Relaxed crystal structures

LiNb2O5 (Cmcm), relaxed in r2SCAN:
{"group": "Cmcm", "cell": {"a": 3.88, "b": 9.902, "c": 10.427}, "sites": [["Li", "4c", 0, 0.1774, 0.25], ["Nb", "8f", 0, 0.1374, 0.5741], ["O", "4c", 0, 0.7908, 0.25], ["O", "8f", 0, 0.0435, 0.1136], ["O", "8f", 0, 0.3149, 0.0533]]}
